Relaxed point defects in Ti2AlFe3 (P63/mmc)

Each is one defect in a periodic cell, named by the atoms that it adds and removes. Nearby atoms may have rearranged, and its site needn't be the most stable one. Unless it was free, the lattice is the bulk crystal's, which may come from another functional.

One Ti vacancy (Al8Fe24Ti15, net moment 31 μB), relaxed in r2SCAN:
47
Lattice="-4.8423 0 7.9909 -4.8423 0 -7.9909 4.8423 -8.3871 0" pbc="T T T"
Fe -2.424 -5.61 -6.166
Fe -3.657 -3.488 -6.143
Fe -1.258 -7.662 -5.993
Fe -4.843 -1.449 -5.989
Ti 0.005 -5.598 -4.594
Ti -2.427 -1.384 -4.537
Al -2.424 -4.195 -4.087
Al -0.002 -8.385 -3.992
Ti -2.422 -6.989 -3.489
Ti -4.835 -2.791 -3.465
Fe 0 -6.941 -1.987
Fe -3.675 -4.909 -2.023
Fe -1.187 -4.908 -2.029
Fe -2.431 -2.766 -2.026
Fe -6.096 -0.731 -1.985
Fe -3.599 -0.725 -1.987
Fe -1.256 -0.723 -1.985
Fe 1.179 -4.894 -1.84
Ti -2.43 -6.985 -0.519
Ti 2.435 -6.993 -0.473
Ti -4.831 -2.811 -0.492
Ti -0.042 -2.784 -0.507
Al -2.421 -4.194 0.004
Al -4.844 -0.002 0.011
Al -0.006 -0.009 0.01
Al -4.806 -5.612 0.51
Ti -0.039 -5.608 0.528
Ti -7.267 -1.368 0.514
Ti -2.433 -1.401 0.559
Fe -6.041 -3.491 1.816
Fe -3.599 -7.663 1.997
Fe -1.253 -7.669 2.015
Fe 1.236 -7.656 2.018
Fe -2.43 -5.628 2.032
Fe -3.674 -3.477 2.029
Fe -1.183 -3.479 2.032
Fe -4.862 -1.445 2.018
Ti -0.022 -5.597 3.485
Ti -2.427 -1.401 3.515
Al -0.01 -8.382 4.016
Al -2.425 -4.2 4.085
Ti -4.866 -2.789 4.531
Ti -2.431 -7 4.565
Fe -0.015 -6.94 6.014
Fe -3.602 -0.727 6.01
Fe -1.217 -4.894 6.189
Fe -2.437 -2.779 6.152

One Fe vacancy (Al8Fe23Ti16, net moment 27.9 μB), relaxed in r2SCAN:
47
Lattice="-4.8423 0 7.9909 -4.8423 0 -7.9909 4.8423 -8.3871 0" pbc="T T T"
Al -4.839 0 -7.986
Fe -1.245 -7.66 -5.993
Fe -2.421 -5.621 -5.993
Fe -3.663 -3.462 -5.993
Fe -4.845 -1.437 -5.993
Ti -0.065 -5.593 -4.495
Ti -2.421 -1.373 -4.518
Al -2.421 -4.179 -3.985
Al -4.839 0 -4.001
Ti -2.421 -7.008 -3.495
Ti -4.843 -2.807 -3.468
Fe 0 -6.957 -1.998
Fe -3.666 -4.92 -1.987
Fe -1.176 -4.92 -1.987
Fe 1.176 -4.92 -2.009
Fe -2.421 -2.758 -1.987
Fe -6.087 -0.728 -2
Fe -3.597 -0.728 -1.996
Fe -1.245 -0.728 -1.996
Ti -2.421 -7.024 -0.603
Ti 2.421 -7.008 -0.5
Ti -4.842 -2.807 -0.527
Ti -0.001 -2.807 -0.527
Al -7.263 -4.179 -0.01
Al -2.421 -4.249 0.031
Al -4.845 0 0.005
Ti -4.907 -5.593 0.499
Ti 0.065 -5.593 0.499
Ti -7.263 -1.373 0.523
Ti -2.421 -1.427 0.515
Fe 1.245 -7.66 1.998
Fe -3.593 -7.52 1.998
Fe -1.249 -7.52 1.998
Fe -6.022 -3.462 1.998
Fe -3.692 -3.515 1.998
Fe -1.15 -3.515 1.998
Fe -4.839 -1.437 1.998
Ti 0.065 -5.593 3.496
Ti -2.421 -1.427 3.48
Al -2.421 -4.249 3.965
Al -4.845 0 3.99
Ti -4.842 -2.807 4.522
Ti -2.421 -7.024 4.598
Fe 0 -6.957 5.993
Fe -1.176 -4.92 5.982
Fe -2.421 -2.758 5.983
Fe -3.597 -0.728 5.991

One Al vacancy (Al7Fe24Ti16, net moment 28.9 μB), relaxed in r2SCAN:
47
Lattice="-4.8423 0 7.9909 -4.8423 0 -7.9909 4.8423 -8.3871 0" pbc="T T T"
Fe -1.224 -7.684 -6.146
Fe -4.842 -1.412 -6.144
Fe -2.414 -5.641 -5.995
Fe -3.668 -3.465 -5.995
Ti 0 -5.578 -4.55
Ti -2.408 -1.404 -4.526
Al 0 -8.385 -4.077
Al -2.419 -4.194 -3.995
Ti -2.408 -6.983 -3.465
Ti -4.842 -2.793 -3.499
Fe 0 -6.954 -2.03
Fe -3.668 -4.922 -1.996
Fe -1.174 -4.914 -1.997
Fe 1.174 -4.914 -1.997
Fe -2.414 -2.746 -1.996
Fe -6.091 -0.711 -2.027
Fe -3.594 -0.711 -2.027
Fe -1.224 -0.703 -1.845
Ti -2.393 -6.979 -0.514
Ti 2.393 -6.979 -0.514
Ti -4.842 -2.791 -0.542
Ti 0 -2.818 -0.502
Al -2.421 -4.194 0
Al 2.421 -4.194 0
Al -4.842 0 0
Ti -4.842 -5.569 0.502
Ti 0 -5.596 0.542
Ti -7.235 -1.408 0.514
Ti -2.449 -1.408 0.514
Fe -3.618 -7.684 1.845
Fe -1.248 -7.676 2.027
Fe 1.248 -7.676 2.027
Fe -2.428 -5.641 1.996
Fe -6.016 -3.473 1.997
Fe -3.669 -3.473 1.997
Fe -1.174 -3.465 1.996
Fe -4.842 -1.433 2.03
Ti 0 -5.594 3.499
Ti -2.435 -1.404 3.465
Al -2.424 -4.194 3.995
Al -4.842 -0.002 4.077
Ti -2.435 -6.983 4.526
Ti -4.842 -2.809 4.55
Fe -1.174 -4.922 5.995
Fe -2.428 -2.746 5.995
Fe 0 -6.975 6.144
Fe -3.618 -0.703 6.146
